Relaxed structures: R-3m LaCuO2(01-12) on Fm-3m CaSe(100)

3 cells of LaCuO2(01-12) on 4 of CaSe(100), with [01-1-1] along [001]; the film is strained by +3.0% and −2.2% in the plane and +0.1% along its normal. The learned potential PET-MAD placed the film on the substrate, for up to three pairs of terminations. DFT then relaxed up to 6 Å on each side of the interface, with the rest of the substrate held and the rest of the film rigid, and the same atoms of each slab alone.

The interface (28 Ca, 18 Cu, 18 La, 36 O and 28 Se atoms), relaxed in r2SCAN+rVV10:
128
Lattice="4.1864 4.1864 0 -8.3727 8.3727 0 0 0 50.4" pbc="T T F"
Se -2.093 2.092 6.958
Se 2.094 2.092 6.958
Se -6.279 6.279 6.958
Se -2.093 6.279 6.958
Ca 0.001 -0.001 7.07
Ca -4.186 4.185 7.07
Ca 0.001 4.185 7.07
Ca -4.186 8.372 7.07
Ca -2.093 2.093 9.923
Ca 2.094 2.093 9.923
Ca -6.279 6.279 9.923
Ca -2.093 6.279 9.923
Se -0.002 4.186 9.965
Se 4.185 4.186 9.965
Se -4.188 8.372 9.965
Se -0.002 8.372 9.965
Ca 0 0 12.902
Se -2.093 2.093 12.902
Se 2.093 2.093 12.902
Ca -4.186 4.186 12.902
Ca 0 4.186 12.902
Se -6.28 6.28 12.902
Se -2.093 6.279 12.902
Ca -4.186 8.373 12.902
Se 0 0 15.862
Ca -2.093 2.093 15.862
Ca 2.093 2.093 15.862
Se -4.186 4.186 15.862
Se 0 4.186 15.862
Ca -6.28 6.279 15.862
Ca -2.093 6.279 15.862
Se -4.186 8.373 15.862
Ca 0 0 18.823
Se -2.093 2.093 18.823
Se 2.093 2.093 18.823
Ca -4.186 4.186 18.823
Ca 0 4.186 18.823
Se -6.28 6.28 18.823
Se -2.093 6.279 18.823
Ca -4.186 8.373 18.823
Se -4.213 8.346 21.699
Ca -2.121 10.439 21.709
Se 0.006 0.016 21.782
Ca 2.081 2.129 21.794
Se -4.17 4.192 21.782
Se -0.011 4.176 21.814
Ca -2.057 6.268 21.794
Ca 2.081 6.268 21.848
Ca -4.272 8.287 24.476
Se -2.173 10.387 24.596
Ca -0.054 4.133 24.823
Ca -4.207 4.334 24.766
Se -2.079 6.353 24.819
Ca -8.225 8.353 24.766
Se -6.207 10.481 24.82
Se 2.051 6.238 24.912
O -0.544 8.825 27.018
O -3.735 12.017 27.018
O 0.13 4.318 27.106
Cu -3.688 5.979 27.599
Cu -6.581 8.873 27.599
La 2.435 3.927 27.743
La -0.262 6.623 27.743
Cu -1.054 3.134 27.767
La -2.897 9.664 27.786
O -2.675 7.309 28.267
O -5.252 9.887 28.267
O 1.966 6.154 28.439
O 2.174 3.664 30.119
O -0.524 6.362 30.119
O -3.192 9.369 30.131
La -2.795 6.982 30.66
La -5.579 9.766 30.66
La -0.104 4.085 30.756
Cu 3.374 4.827 30.805
Cu -6.232 6.33 30.822
Cu 0.638 7.563 30.805
O 0.417 1.798 31.396
O -2.39 4.605 31.397
O -5.051 7.511 31.389
O 0.112 4.309 33.116
O -2.679 7.099 33.116
O -5.47 9.89 33.116
La 0.598 1.986 33.786
La -2.193 4.777 33.786
Cu 1.295 5.473 33.787
La -4.984 7.567 33.786
Cu -1.496 8.264 33.787
Cu -4.287 11.055 33.787
O -1.71 2.456 34.454
O -4.501 5.247 34.454
O -7.292 8.038 34.454
O 0.668 2.075 36.208
O -2.122 4.865 36.208
O -4.913 7.656 36.208
La -1.637 2.542 36.878
Cu 1.852 3.239 36.879
La -4.427 5.333 36.878
Cu -0.939 6.03 36.879
La -7.218 8.124 36.878
Cu -3.73 8.821 36.879
O 3.033 4.408 37.546
O 0.242 7.199 37.546
O -2.549 9.99 37.546
O -1.552 2.623 39.287
O -4.343 5.414 39.287
O -7.134 8.205 39.287
Cu -0.378 3.793 39.968
La 3.128 4.509 39.97
Cu -3.169 6.584 39.968
La 0.337 7.3 39.97
Cu -5.96 9.375 39.968
La -2.454 10.091 39.97
O 0.798 4.966 40.651
O -1.993 7.757 40.651
O -4.784 10.548 40.651
O 3.214 4.594 42.34
O 0.423 7.385 42.34
O -2.368 10.176 42.34
Cu 0.236 1.613 42.875
Cu -2.555 4.404 42.875
Cu -5.346 7.195 42.875
La 0.828 4.994 42.98
La -1.963 7.785 42.98
La -4.754 10.576 42.98
O 1.419 2.791 43.486
O -1.372 5.582 43.486
O -4.163 8.373 43.486

The strained slab of R-3m LaCuO2(01-12) alone (18 Cu, 18 La and 36 O atoms), relaxed in r2SCAN+rVV10:
72
Lattice="4.1864 4.1864 0 -8.3727 8.3727 0 0 0 30.24" pbc="T T F"
O 1.634 5.823 6.92
O -1.157 8.614 6.921
O -3.948 11.405 6.92
Cu -1.374 2.814 7.538
La 2.223 3.623 7.463
Cu -4.165 5.605 7.538
La -0.567 6.414 7.463
Cu -6.957 8.396 7.538
La -3.359 9.205 7.463
O -0.173 4.016 8.082
O -2.964 6.807 8.083
O -5.755 9.597 8.083
O 2.268 3.666 9.791
O -0.523 6.456 9.791
O -3.313 9.248 9.791
La -0.071 4.117 10.475
Cu 3.44 4.838 10.465
La -2.861 6.909 10.476
Cu 0.649 7.629 10.465
La -5.652 9.7 10.476
Cu -2.141 10.421 10.464
O 0.419 1.815 11.154
O -2.372 4.607 11.153
O -5.163 7.398 11.153
O 0.037 4.233 12.905
O -2.754 7.024 12.905
O -5.545 9.815 12.905
La 0.523 1.91 13.575
La -2.268 4.701 13.575
Cu 1.22 5.397 13.576
La -5.059 7.492 13.575
Cu -1.571 8.188 13.576
Cu -4.361 10.979 13.576
O -1.785 2.38 14.243
O -4.576 5.171 14.243
O -7.367 7.962 14.243
O 0.594 1.999 15.997
O -2.197 4.79 15.997
O -4.988 7.581 15.997
La -1.711 2.467 16.667
Cu 1.777 3.163 16.668
La -4.502 5.258 16.667
Cu -1.014 5.954 16.668
La -7.293 8.049 16.667
Cu -3.804 8.745 16.668
O 2.958 4.332 17.335
O 0.167 7.123 17.335
O -2.624 9.914 17.335
O -1.627 2.547 19.075
O -4.417 5.338 19.075
O -7.208 8.129 19.075
Cu -0.453 3.717 19.757
La 3.054 4.433 19.759
Cu -3.244 6.508 19.757
La 0.263 7.224 19.759
Cu -6.035 9.299 19.757
La -2.528 10.015 19.759
O 0.723 4.89 20.44
O -2.068 7.681 20.44
O -4.859 10.472 20.44
O 3.139 4.518 22.129
O 0.349 7.309 22.129
O -2.442 10.1 22.129
Cu 0.161 1.538 22.663
Cu -2.63 4.329 22.663
Cu -5.421 7.119 22.663
La 0.753 4.919 22.768
La -2.037 7.71 22.768
La -4.828 10.5 22.768
O 1.344 2.715 23.275
O -1.447 5.506 23.275
O -4.238 8.297 23.275
